Relaxed crystal structures

NaFe6Ge6 (P6/mmm), relaxed in r2SCAN:
{"group": "P6/mmm", "cell": {"a": 5.07, "c": 8.162}, "sites": [["Na", "1a", 0, 0, 0], ["Fe", "6i", 0.5, 0, 0.2494], ["Ge", "2c", "1/3", "2/3", 0], ["Ge", "2d", "1/3", "2/3", 0.5], ["Ge", "2e", 0, 0, 0.3437]]}
